Relaxed structures from a DFT study of the reaction Si3H8(g) → Si2H5* + SiH3* (dissociative adsorption) at the two atoms of the upper terrace's last dimer (bare Si and bare Si) on otherwise H-covered Si(001)-2×1 with rebonded SB steps

They can include metastable forms and reference structures, such as a clean host or a free molecule. Learned potentials proposed many of the starting structures, and made any amorphous part.

A slab (H98Si207), relaxed in r2SCAN+rVV10 with the first 128 atoms held:
305
Lattice="15.3748 0 0 0 30.7495 0 0 0 27.5" pbc="T T F"
H 1.922 0.789 6
H 5.766 0.789 6
H 9.609 0.789 6
H 13.453 0.789 6
H 1.922 3.055 6
H 5.766 3.055 6
H 9.609 3.055 6
H 13.453 3.055 6
H 1.922 4.633 6
H 5.766 4.633 6
H 9.609 4.633 6
H 13.453 4.633 6
H 1.922 6.899 6
H 5.766 6.899 6
H 9.609 6.899 6
H 13.453 6.899 6
H 1.922 8.476 6
H 5.766 8.476 6
H 9.609 8.476 6
H 13.453 8.476 6
H 1.922 10.742 6
H 5.766 10.742 6
H 9.609 10.742 6
H 13.453 10.742 6
H 1.922 12.32 6
H 5.766 12.32 6
H 9.609 12.32 6
H 13.453 12.32 6
H 1.922 14.586 6
H 5.766 14.586 6
H 9.609 14.586 6
H 13.453 14.586 6
H 1.922 16.164 6
H 5.766 16.164 6
H 9.609 16.164 6
H 13.453 16.164 6
H 1.922 18.43 6
H 5.766 18.43 6
H 9.609 18.43 6
H 13.453 18.43 6
H 1.922 20.007 6
H 5.766 20.007 6
H 9.609 20.007 6
H 13.453 20.007 6
H 1.922 22.273 6
H 5.766 22.273 6
H 9.609 22.273 6
H 13.453 22.273 6
H 1.922 23.851 6
H 5.766 23.851 6
H 9.609 23.851 6
H 13.453 23.851 6
H 1.922 26.117 6
H 5.766 26.117 6
H 9.609 26.117 6
H 13.453 26.117 6
H 1.922 27.695 6
H 5.766 27.695 6
H 9.609 27.695 6
H 13.453 27.695 6
H 1.922 29.961 6
H 5.766 29.961 6
H 9.609 29.961 6
H 13.453 29.961 6
Si 1.922 1.922 6.968
Si 5.766 1.922 6.968
Si 9.609 1.922 6.968
Si 13.453 1.922 6.968
Si 1.922 5.766 6.968
Si 5.766 5.766 6.968
Si 9.609 5.766 6.968
Si 13.453 5.766 6.968
Si 1.922 9.609 6.968
Si 5.766 9.609 6.968
Si 9.609 9.609 6.968
Si 13.453 9.609 6.968
Si 1.922 13.453 6.968
Si 5.766 13.453 6.968
Si 9.609 13.453 6.968
Si 13.453 13.453 6.968
Si 1.922 17.297 6.968
Si 5.766 17.297 6.968
Si 9.609 17.297 6.968
Si 13.453 17.297 6.968
Si 1.922 21.14 6.968
Si 5.766 21.14 6.968
Si 9.609 21.14 6.968
Si 13.453 21.14 6.968
Si 1.922 24.984 6.968
Si 5.766 24.984 6.968
Si 9.609 24.984 6.968
Si 13.453 24.984 6.968
Si 1.922 28.828 6.968
Si 5.766 28.828 6.968
Si 9.609 28.828 6.968
Si 13.453 28.828 6.968
Si 0 1.922 8.327
Si 3.844 1.922 8.327
Si 7.687 1.922 8.327
Si 11.531 1.922 8.327
Si 0 5.766 8.327
Si 3.844 5.766 8.327
Si 7.687 5.766 8.327
Si 11.531 5.766 8.327
Si 0 9.609 8.327
Si 3.844 9.609 8.327
Si 7.687 9.609 8.327
Si 11.531 9.609 8.327
Si 0 13.453 8.327
Si 3.844 13.453 8.327
Si 7.687 13.453 8.327
Si 11.531 13.453 8.327
Si 0 17.297 8.327
Si 3.844 17.297 8.327
Si 7.687 17.297 8.327
Si 11.531 17.297 8.327
Si 0 21.14 8.327
Si 3.844 21.14 8.327
Si 7.687 21.14 8.327
Si 11.531 21.14 8.327
Si 0 24.984 8.327
Si 3.844 24.984 8.327
Si 7.687 24.984 8.327
Si 11.531 24.984 8.327
Si 0 28.828 8.327
Si 3.844 28.828 8.327
Si 7.687 28.828 8.327
Si 11.531 28.828 8.327
Si 0 3.844 9.63
Si 3.844 3.844 9.63
Si 7.688 3.844 9.63
Si 11.531 3.843 9.63
Si 3.859 11.527 9.616
Si 7.66 11.524 9.611
Si 11.541 11.528 9.619
Si 15.347 11.526 9.615
Si 3.864 26.911 9.616
Si 7.668 26.911 9.616
Si 11.551 26.911 9.615
Si 15.356 26.911 9.615
Si 3.874 15.38 9.672
Si 7.672 15.379 9.674
Si 11.558 15.38 9.669
Si 15.349 15.381 9.667
Si 3.875 19.219 9.711
Si 7.653 19.22 9.709
Si 11.563 19.219 9.71
Si 15.338 19.218 9.712
Si 3.87 23.056 9.669
Si 7.663 23.057 9.669
Si 11.556 23.057 9.668
Si 15.35 23.057 9.668
Si 3.844 7.716 9.792
Si 7.689 7.718 9.795
Si 11.536 7.716 9.792
Si 15.372 7.717 9.794
Si 3.846 30.719 9.794
Si 7.686 30.719 9.794
Si 11.533 30.719 9.794
Si 15.373 30.719 9.794
Si 1.922 3.843 10.944
Si 5.766 3.842 10.944
Si 9.61 3.842 10.944
Si 13.453 3.843 10.944
Si 1.916 11.495 10.866
Si 9.593 11.493 10.867
Si 1.922 15.383 10.95
Si 1.922 26.94 10.869
Si 9.61 26.943 10.868
Si 5.763 11.578 10.958
Si 13.446 11.579 10.961
Si 9.618 15.381 10.964
Si 1.92 19.219 11.005
Si 9.607 19.228 11.002
Si 1.922 23.057 10.952
Si 9.61 23.061 10.952
Si 5.766 26.857 10.958
Si 13.454 26.858 10.957
Si 5.774 15.426 11.079
Si 13.455 15.429 11.074
Si 5.767 23.009 11.074
Si 13.454 23.011 11.07
Si 1.921 7.756 11.233
Si 5.764 7.771 11.238
Si 9.616 7.754 11.233
Si 13.454 7.779 11.246
Si 5.765 19.22 11.174
Si 13.449 19.216 11.178
Si 1.922 30.679 11.234
Si 5.766 30.659 11.244
Si 9.61 30.68 11.234
Si 13.453 30.659 11.244
Si 1.913 13.394 12.153
Si 9.626 13.39 12.174
Si 1.923 25.043 12.161
Si 9.611 25.047 12.16
Si 5.768 13.467 12.347
Si 13.444 13.471 12.339
Si 1.918 17.269 12.303
Si 9.632 17.278 12.305
Si 1.921 21.169 12.303
Si 9.613 21.174 12.302
Si 5.768 24.967 12.339
Si 13.453 24.968 12.336
Si 1.922 2.009 12.428
Si 5.766 2.003 12.426
Si 9.61 2.009 12.428
Si 13.453 2.003 12.426
Si 1.922 5.677 12.428
Si 5.766 5.682 12.426
Si 9.612 5.676 12.427
Si 13.453 5.684 12.425
Si 1.919 9.847 12.524
Si 9.633 9.842 12.519
Si 1.922 28.588 12.525
Si 9.61 28.591 12.524
Si 5.762 9.869 12.552
Si 13.45 9.88 12.562
Si 5.764 17.275 12.559
Si 13.44 17.269 12.563
Si 5.769 21.165 12.56
Si 13.451 21.168 12.552
Si 5.766 28.558 12.559
Si 13.454 28.559 12.559
Si -0.001 2.638 13.641
Si 3.846 2.638 13.641
Si 7.687 2.638 13.641
Si 11.534 2.637 13.642
Si 3.845 5.048 13.641
Si 7.687 5.049 13.64
Si 11.534 5.048 13.642
Si 15.373 5.049 13.641
Si 0.056 13.134 13.563
Si 3.772 13.129 13.556
Si 7.749 13.073 13.572
Si 11.47 13.17 13.593
Si 0.062 25.304 13.566
Si 3.782 25.304 13.567
Si 7.752 25.309 13.567
Si 11.47 25.306 13.566
Si 0.022 10.635 13.735
Si 3.818 10.633 13.732
Si 7.721 10.583 13.721
Si 11.519 10.661 13.744
Si 0.024 27.803 13.736
Si 3.821 27.803 13.736
Si 7.712 27.806 13.735
Si 11.508 27.804 13.735
Si 11.412 17.129 13.827
Si 0.108 17.18 13.8
Si 3.724 17.184 13.806
Si 7.809 17.231 13.799
Si 0.112 21.259 13.8
Si 3.728 21.259 13.802
Si 7.81 21.271 13.805
Si 11.419 21.257 13.804
Si 8.674 15.073 14.577
Si 0.703 15.067 14.898
Si 3.122 15.061 14.884
Si 0.71 23.37 14.899
Si 3.131 23.371 14.9
Si 8.404 23.381 14.901
Si 10.825 23.372 14.899
H 0 2.112 15.039
H 3.845 2.112 15.039
H 7.687 2.113 15.039
H 11.533 2.11 15.039
H 0 5.575 15.039
H 3.845 5.575 15.039
H 7.687 5.575 15.038
H 11.532 5.574 15.039
Si 0.704 19.219 14.975
Si 3.117 19.224 14.977
Si 8.435 19.248 14.983
Si 10.848 19.208 14.973
H 0.042 10.146 15.145
H 7.729 10.113 15.138
H 11.491 10.138 15.143
H 3.807 10.152 15.146
Si 10.949 15.063 15.082
H 0.04 28.294 15.146
H 3.805 28.294 15.146
H 7.728 28.298 15.144
H 11.492 28.296 15.145
H 5.473 12.775 15.888
H 5.508 17.286 16.207
H 3.619 15.039 16.298
H 0.231 15.066 16.316
H 7.996 15.141 16.342
H 0.226 23.369 16.313
H 3.615 23.368 16.314
H 7.917 23.377 16.314
H 11.31 23.374 16.312
H 0.217 19.22 16.388
H 3.602 19.229 16.392
H 7.932 19.228 16.39
H 11.322 19.228 16.391
Si 6.053 12.863 17.252
H 7.072 11.799 17.42
Si 7.075 14.943 17.563
Si 5.76 16.879 17.612
H 4.975 12.684 18.257
H 4.472 16.623 18.3
H 6.5 17.953 18.317
H 8.036 14.89 18.697

A slab (H98Si207), relaxed in r2SCAN+rVV10 with the first 128 atoms held:
305
Lattice="15.3748 0 0 0 30.7495 0 0 0 27.5" pbc="T T F"
H 1.922 0.789 6
H 5.766 0.789 6
H 9.609 0.789 6
H 13.453 0.789 6
H 1.922 3.055 6
H 5.766 3.055 6
H 9.609 3.055 6
H 13.453 3.055 6
H 1.922 4.633 6
H 5.766 4.633 6
H 9.609 4.633 6
H 13.453 4.633 6
H 1.922 6.899 6
H 5.766 6.899 6
H 9.609 6.899 6
H 13.453 6.899 6
H 1.922 8.476 6
H 5.766 8.476 6
H 9.609 8.476 6
H 13.453 8.476 6
H 1.922 10.742 6
H 5.766 10.742 6
H 9.609 10.742 6
H 13.453 10.742 6
H 1.922 12.32 6
H 5.766 12.32 6
H 9.609 12.32 6
H 13.453 12.32 6
H 1.922 14.586 6
H 5.766 14.586 6
H 9.609 14.586 6
H 13.453 14.586 6
H 1.922 16.164 6
H 5.766 16.164 6
H 9.609 16.164 6
H 13.453 16.164 6
H 1.922 18.43 6
H 5.766 18.43 6
H 9.609 18.43 6
H 13.453 18.43 6
H 1.922 20.007 6
H 5.766 20.007 6
H 9.609 20.007 6
H 13.453 20.007 6
H 1.922 22.273 6
H 5.766 22.273 6
H 9.609 22.273 6
H 13.453 22.273 6
H 1.922 23.851 6
H 5.766 23.851 6
H 9.609 23.851 6
H 13.453 23.851 6
H 1.922 26.117 6
H 5.766 26.117 6
H 9.609 26.117 6
H 13.453 26.117 6
H 1.922 27.695 6
H 5.766 27.695 6
H 9.609 27.695 6
H 13.453 27.695 6
H 1.922 29.961 6
H 5.766 29.961 6
H 9.609 29.961 6
H 13.453 29.961 6
Si 1.922 1.922 6.968
Si 5.766 1.922 6.968
Si 9.609 1.922 6.968
Si 13.453 1.922 6.968
Si 1.922 5.766 6.968
Si 5.766 5.766 6.968
Si 9.609 5.766 6.968
Si 13.453 5.766 6.968
Si 1.922 9.609 6.968
Si 5.766 9.609 6.968
Si 9.609 9.609 6.968
Si 13.453 9.609 6.968
Si 1.922 13.453 6.968
Si 5.766 13.453 6.968
Si 9.609 13.453 6.968
Si 13.453 13.453 6.968
Si 1.922 17.297 6.968
Si 5.766 17.297 6.968
Si 9.609 17.297 6.968
Si 13.453 17.297 6.968
Si 1.922 21.14 6.968
Si 5.766 21.14 6.968
Si 9.609 21.14 6.968
Si 13.453 21.14 6.968
Si 1.922 24.984 6.968
Si 5.766 24.984 6.968
Si 9.609 24.984 6.968
Si 13.453 24.984 6.968
Si 1.922 28.828 6.968
Si 5.766 28.828 6.968
Si 9.609 28.828 6.968
Si 13.453 28.828 6.968
Si 0 1.922 8.327
Si 3.844 1.922 8.327
Si 7.687 1.922 8.327
Si 11.531 1.922 8.327
Si 0 5.766 8.327
Si 3.844 5.766 8.327
Si 7.687 5.766 8.327
Si 11.531 5.766 8.327
Si 0 9.609 8.327
Si 3.844 9.609 8.327
Si 7.687 9.609 8.327
Si 11.531 9.609 8.327
Si 0 13.453 8.327
Si 3.844 13.453 8.327
Si 7.687 13.453 8.327
Si 11.531 13.453 8.327
Si 0 17.297 8.327
Si 3.844 17.297 8.327
Si 7.687 17.297 8.327
Si 11.531 17.297 8.327
Si 0 21.14 8.327
Si 3.844 21.14 8.327
Si 7.687 21.14 8.327
Si 11.531 21.14 8.327
Si 0 24.984 8.327
Si 3.844 24.984 8.327
Si 7.687 24.984 8.327
Si 11.531 24.984 8.327
Si 0 28.828 8.327
Si 3.844 28.828 8.327
Si 7.687 28.828 8.327
Si 11.531 28.828 8.327
Si 0 3.844 9.63
Si 3.844 3.844 9.63
Si 7.688 3.844 9.63
Si 11.531 3.843 9.63
Si 3.858 11.526 9.616
Si 7.66 11.524 9.611
Si 11.542 11.528 9.618
Si 15.347 11.527 9.617
Si 3.864 26.911 9.616
Si 7.668 26.911 9.616
Si 11.551 26.911 9.615
Si 15.356 26.911 9.615
Si 3.873 15.38 9.672
Si 7.671 15.38 9.674
Si 11.559 15.38 9.669
Si 15.351 15.38 9.669
Si 3.875 19.219 9.711
Si 7.653 19.22 9.709
Si 11.564 19.22 9.71
Si 15.338 19.217 9.712
Si 3.87 23.056 9.67
Si 7.662 23.057 9.668
Si 11.556 23.057 9.667
Si 15.351 23.057 9.667
Si 3.844 7.716 9.792
Si 7.689 7.718 9.794
Si 11.536 7.716 9.792
Si 15.372 7.718 9.794
Si 3.846 30.719 9.794
Si 7.686 30.719 9.794
Si 11.533 30.719 9.794
Si 15.373 30.719 9.794
Si 1.922 3.843 10.944
Si 5.766 3.842 10.944
Si 9.61 3.842 10.944
Si 13.453 3.843 10.944
Si 1.916 11.496 10.868
Si 9.593 11.492 10.866
Si 1.923 26.94 10.869
Si 9.61 26.943 10.868
Si 5.761 11.576 10.956
Si 13.445 11.58 10.962
Si 1.924 15.381 10.953
Si 9.618 15.382 10.963
Si 1.92 19.218 11.006
Si 9.608 19.228 11.002
Si 1.923 23.057 10.952
Si 9.61 23.062 10.951
Si 5.766 26.857 10.958
Si 13.454 26.859 10.957
Si 5.773 15.428 11.078
Si 13.455 15.428 11.075
Si 5.767 23.009 11.075
Si 13.454 23.012 11.068
Si 1.921 7.756 11.233
Si 5.764 7.771 11.238
Si 9.616 7.754 11.232
Si 13.454 7.779 11.247
Si 5.765 19.221 11.173
Si 13.449 19.214 11.179
Si 1.922 30.679 11.234
Si 5.766 30.659 11.244
Si 9.61 30.68 11.234
Si 13.453 30.66 11.244
Si 1.917 13.393 12.16
Si 9.628 13.39 12.171
Si 1.923 25.043 12.161
Si 9.611 25.047 12.16
Si 5.761 13.467 12.34
Si 13.443 13.471 12.342
Si 1.919 17.269 12.305
Si 9.635 17.279 12.305
Si 1.921 21.168 12.303
Si 9.612 21.175 12.299
Si 5.768 24.967 12.34
Si 13.454 24.968 12.336
Si 1.922 2.009 12.428
Si 5.766 2.003 12.426
Si 9.61 2.009 12.428
Si 13.453 2.003 12.426
Si 1.922 5.677 12.428
Si 5.766 5.682 12.425
Si 9.612 5.676 12.427
Si 13.453 5.684 12.426
Si 1.919 9.847 12.524
Si 9.632 9.842 12.519
Si 13.454 21.169 12.548
Si 1.922 28.588 12.525
Si 9.61 28.591 12.524
Si 5.76 9.867 12.55
Si 13.449 9.88 12.563
Si 5.763 17.277 12.559
Si 13.44 17.267 12.564
Si 5.769 21.164 12.56
Si 5.766 28.558 12.559
Si 13.454 28.559 12.558
Si -0.001 2.638 13.641
Si 3.846 2.638 13.641
Si 7.686 2.638 13.641
Si 11.533 2.637 13.642
Si 3.845 5.048 13.641
Si 7.687 5.049 13.64
Si 11.534 5.048 13.642
Si 15.373 5.049 13.641
Si 0.056 13.133 13.566
Si 3.776 13.127 13.565
Si 7.743 13.068 13.555
Si 11.467 13.169 13.595
Si 0.063 25.304 13.566
Si 3.782 25.304 13.567
Si 7.752 25.309 13.567
Si 11.471 25.306 13.566
Si 0.022 10.634 13.736
Si 3.82 10.628 13.734
Si 7.719 10.582 13.719
Si 11.517 10.66 13.745
Si 0.024 27.803 13.736
Si 3.821 27.803 13.736
Si 7.712 27.806 13.735
Si 11.508 27.804 13.735
Si 11.412 17.127 13.83
Si 0.109 17.179 13.801
Si 3.724 17.183 13.808
Si 7.81 17.231 13.794
Si 0.112 21.259 13.799
Si 3.727 21.258 13.804
Si 7.811 21.27 13.805
Si 11.421 21.261 13.795
Si 8.648 15.066 14.58
Si 0.705 15.066 14.9
Si 3.126 15.062 14.893
Si 0.71 23.371 14.899
Si 3.131 23.371 14.901
Si 8.406 23.38 14.901
Si 10.826 23.372 14.897
H 0 2.112 15.039
H 3.845 2.112 15.039
H 7.687 2.113 15.039
H 11.533 2.11 15.039
H 0 5.575 15.039
H 3.845 5.575 15.039
H 7.687 5.576 15.038
H 11.532 5.574 15.039
Si 0.703 19.22 14.975
Si 3.115 19.223 14.979
Si 8.444 19.247 14.981
Si 10.856 19.215 14.966
H 0.042 10.143 15.146
H 3.806 10.138 15.144
H 7.727 10.119 15.138
H 11.488 10.137 15.144
Si 10.929 15.059 15.085
H 0.04 28.294 15.145
H 3.805 28.294 15.146
H 7.728 28.298 15.145
H 11.493 28.296 15.145
H 5.622 17.425 16.148
H 7.741 14.991 16.214
H 0.231 15.067 16.317
H 3.62 15.051 16.305
H 0.226 23.369 16.312
H 3.615 23.369 16.314
H 7.92 23.376 16.314
H 11.312 23.371 16.31
H 0.213 19.221 16.386
H 3.595 19.23 16.395
H 7.949 19.228 16.392
H 11.339 19.255 16.38
Si 5.87 17.104 17.576
H 10.102 17.387 17.597
Si 7.572 15.489 17.67
H 4.626 16.589 18.198
H 6.308 18.329 18.288
H 7.148 14.251 18.378
Si 9.604 16.307 18.479
H 10.614 15.241 18.658
H 9.262 16.891 19.807

A slab (H98Si207), relaxed in r2SCAN+rVV10 with the first 128 atoms held:
305
Lattice="15.3748 0 0 0 30.7495 0 0 0 27.5" pbc="T T F"
H 1.922 0.789 6
H 5.766 0.789 6
H 9.609 0.789 6
H 13.453 0.789 6
H 1.922 3.055 6
H 5.766 3.055 6
H 9.609 3.055 6
H 13.453 3.055 6
H 1.922 4.633 6
H 5.766 4.633 6
H 9.609 4.633 6
H 13.453 4.633 6
H 1.922 6.899 6
H 5.766 6.899 6
H 9.609 6.899 6
H 13.453 6.899 6
H 1.922 8.476 6
H 5.766 8.476 6
H 9.609 8.476 6
H 13.453 8.476 6
H 1.922 10.742 6
H 5.766 10.742 6
H 9.609 10.742 6
H 13.453 10.742 6
H 1.922 12.32 6
H 5.766 12.32 6
H 9.609 12.32 6
H 13.453 12.32 6
H 1.922 14.586 6
H 5.766 14.586 6
H 9.609 14.586 6
H 13.453 14.586 6
H 1.922 16.164 6
H 5.766 16.164 6
H 9.609 16.164 6
H 13.453 16.164 6
H 1.922 18.43 6
H 5.766 18.43 6
H 9.609 18.43 6
H 13.453 18.43 6
H 1.922 20.007 6
H 5.766 20.007 6
H 9.609 20.007 6
H 13.453 20.007 6
H 1.922 22.273 6
H 5.766 22.273 6
H 9.609 22.273 6
H 13.453 22.273 6
H 1.922 23.851 6
H 5.766 23.851 6
H 9.609 23.851 6
H 13.453 23.851 6
H 1.922 26.117 6
H 5.766 26.117 6
H 9.609 26.117 6
H 13.453 26.117 6
H 1.922 27.695 6
H 5.766 27.695 6
H 9.609 27.695 6
H 13.453 27.695 6
H 1.922 29.961 6
H 5.766 29.961 6
H 9.609 29.961 6
H 13.453 29.961 6
Si 1.922 1.922 6.968
Si 5.766 1.922 6.968
Si 9.609 1.922 6.968
Si 13.453 1.922 6.968
Si 1.922 5.766 6.968
Si 5.766 5.766 6.968
Si 9.609 5.766 6.968
Si 13.453 5.766 6.968
Si 1.922 9.609 6.968
Si 5.766 9.609 6.968
Si 9.609 9.609 6.968
Si 13.453 9.609 6.968
Si 1.922 13.453 6.968
Si 5.766 13.453 6.968
Si 9.609 13.453 6.968
Si 13.453 13.453 6.968
Si 1.922 17.297 6.968
Si 5.766 17.297 6.968
Si 9.609 17.297 6.968
Si 13.453 17.297 6.968
Si 1.922 21.14 6.968
Si 5.766 21.14 6.968
Si 9.609 21.14 6.968
Si 13.453 21.14 6.968
Si 1.922 24.984 6.968
Si 5.766 24.984 6.968
Si 9.609 24.984 6.968
Si 13.453 24.984 6.968
Si 1.922 28.828 6.968
Si 5.766 28.828 6.968
Si 9.609 28.828 6.968
Si 13.453 28.828 6.968
Si 0 1.922 8.327
Si 3.844 1.922 8.327
Si 7.687 1.922 8.327
Si 11.531 1.922 8.327
Si 0 5.766 8.327
Si 3.844 5.766 8.327
Si 7.687 5.766 8.327
Si 11.531 5.766 8.327
Si 0 9.609 8.327
Si 3.844 9.609 8.327
Si 7.687 9.609 8.327
Si 11.531 9.609 8.327
Si 0 13.453 8.327
Si 3.844 13.453 8.327
Si 7.687 13.453 8.327
Si 11.531 13.453 8.327
Si 0 17.297 8.327
Si 3.844 17.297 8.327
Si 7.687 17.297 8.327
Si 11.531 17.297 8.327
Si 0 21.14 8.327
Si 3.844 21.14 8.327
Si 7.687 21.14 8.327
Si 11.531 21.14 8.327
Si 0 24.984 8.327
Si 3.844 24.984 8.327
Si 7.687 24.984 8.327
Si 11.531 24.984 8.327
Si 0 28.828 8.327
Si 3.844 28.828 8.327
Si 7.687 28.828 8.327
Si 11.531 28.828 8.327
Si 0 3.843 9.63
Si 3.844 3.843 9.63
Si 7.688 3.843 9.63
Si 11.531 3.843 9.63
Si 3.857 11.526 9.615
Si 7.66 11.523 9.61
Si 11.543 11.527 9.618
Si 15.35 11.526 9.617
Si 3.863 26.911 9.615
Si 7.668 26.911 9.615
Si 11.551 26.911 9.615
Si 15.356 26.911 9.615
Si 3.873 15.38 9.674
Si 7.673 15.379 9.674
Si 11.556 15.381 9.672
Si 15.35 15.38 9.671
Si 3.873 19.22 9.71
Si 7.652 19.222 9.706
Si 11.564 19.22 9.709
Si 15.34 19.218 9.712
Si 3.869 23.057 9.669
Si 7.663 23.057 9.668
Si 11.557 23.058 9.668
Si 15.351 23.057 9.668
Si -0.001 7.716 9.793
Si 3.843 7.715 9.791
Si 7.688 7.716 9.793
Si 11.537 7.715 9.791
Si 3.846 30.719 9.794
Si 7.686 30.719 9.794
Si 11.534 30.719 9.794
Si 15.373 30.719 9.794
Si 1.922 3.843 10.944
Si 5.766 3.841 10.944
Si 9.61 3.84 10.944
Si 13.453 3.842 10.944
Si 1.917 11.496 10.87
Si 9.594 11.488 10.863
Si 1.922 26.94 10.869
Si 9.61 26.946 10.867
Si 5.761 11.571 10.953
Si 13.448 11.576 10.962
Si 1.923 15.381 10.956
Si 9.617 15.379 10.97
Si 1.92 19.218 11.008
Si 9.606 19.236 10.997
Si 1.922 23.056 10.954
Si 9.61 23.067 10.95
Si 5.766 26.859 10.957
Si 13.454 26.859 10.957
Si 5.776 15.427 11.08
Si 13.452 15.429 11.08
Si 5.766 23.012 11.073
Si 13.455 23.012 11.071
Si 9.615 7.746 11.229
Si 1.922 7.755 11.233
Si 5.762 7.766 11.235
Si 13.456 7.773 11.243
Si 5.764 19.227 11.17
Si 13.451 19.22 11.178
Si 1.922 30.679 11.234
Si 5.765 30.66 11.244
Si 9.61 30.681 11.233
Si 13.454 30.659 11.244
Si 1.919 13.392 12.164
Si 9.613 13.386 12.181
Si 1.923 25.044 12.161
Si 9.61 25.051 12.159
Si 5.758 13.459 12.337
Si 13.457 13.468 12.344
Si 1.918 17.27 12.308
Si 9.616 17.287 12.305
Si 1.922 21.168 12.305
Si 9.611 21.181 12.299
Si 5.767 24.97 12.339
Si 13.454 24.969 12.337
Si 1.922 2.009 12.428
Si 5.766 2.002 12.427
Si 9.61 2.008 12.429
Si 13.454 2.002 12.426
Si 1.922 5.676 12.429
Si 5.765 5.679 12.426
Si 9.611 5.672 12.427
Si 13.454 5.681 12.426
Si 1.921 9.846 12.524
Si 9.626 9.832 12.51
Si 5.756 9.86 12.547
Si 1.922 28.588 12.525
Si 9.61 28.594 12.523
Si 13.457 9.871 12.56
Si 5.758 17.284 12.553
Si 13.454 17.275 12.566
Si 5.768 21.17 12.559
Si 13.455 21.17 12.555
Si 5.765 28.56 12.558
Si 13.454 28.56 12.558
Si -0.001 2.637 13.642
Si 3.845 2.636 13.642
Si 7.686 2.637 13.642
Si 11.534 2.635 13.642
Si -0.001 5.048 13.642
Si 3.845 5.047 13.642
Si 7.687 5.048 13.641
Si 11.534 5.046 13.642
Si 7.724 13.043 13.57
Si 0.064 13.131 13.576
Si 3.779 13.126 13.568
Si 11.479 13.119 13.578
Si 0.063 25.304 13.567
Si 3.782 25.305 13.567
Si 7.752 25.315 13.566
Si 11.47 25.312 13.565
Si 0.025 10.631 13.739
Si 3.82 10.627 13.735
Si 7.713 10.56 13.721
Si 11.518 10.622 13.741
Si 0.024 27.803 13.736
Si 3.821 27.804 13.736
Si 7.712 27.81 13.734
Si 11.508 27.808 13.734
Si 0.116 17.18 13.815
Si 3.727 17.185 13.805
Si 11.414 17.195 13.815
Si 7.791 17.26 13.808
Si 0.116 21.257 13.806
Si 3.729 21.258 13.805
Si 7.809 21.283 13.803
Si 11.417 21.274 13.798
Si 8.602 15.078 14.459
Si 0.725 15.066 14.904
Si 3.143 15.066 14.897
Si 10.828 15.081 14.854
Si 0.712 23.371 14.901
Si 3.133 23.372 14.902
Si 8.403 23.39 14.901
Si 10.822 23.384 14.899
H 0 2.11 15.039
H 3.844 2.11 15.039
H 7.687 2.111 15.039
H 11.533 2.108 15.039
H 0 5.574 15.04
H 3.846 5.574 15.039
H 7.687 5.576 15.037
H 11.532 5.573 15.04
Si 0.714 19.22 14.987
Si 3.129 19.222 14.984
Si 10.836 19.248 14.99
Si 8.424 19.274 15.002
H 0.043 10.137 15.147
H 3.809 10.134 15.144
H 7.727 10.091 15.137
H 11.486 10.117 15.145
H 0.04 28.295 15.146
H 3.805 28.295 15.146
H 7.728 28.302 15.143
H 11.492 28.299 15.144
H 0.27 15.064 16.326
H 3.628 15.066 16.31
H 0.228 23.371 16.315
H 3.617 23.371 16.315
H 7.914 23.384 16.312
H 11.312 23.379 16.311
H 0.221 19.223 16.397
H 3.626 19.22 16.393
H 7.912 19.256 16.404
H 11.338 19.269 16.395
H 13.243 16.839 16.512
H 13.124 14.494 17.076
H 10.1 13.041 17.413
H 9.931 17.151 17.37
H 8.067 14.327 17.526
Si 12.855 15.869 17.573
Si 9.397 14.113 18.165
Si 10.608 16.122 18.205
H 13.746 16.11 18.743
H 9.163 13.631 19.555
H 10.584 16.636 19.609
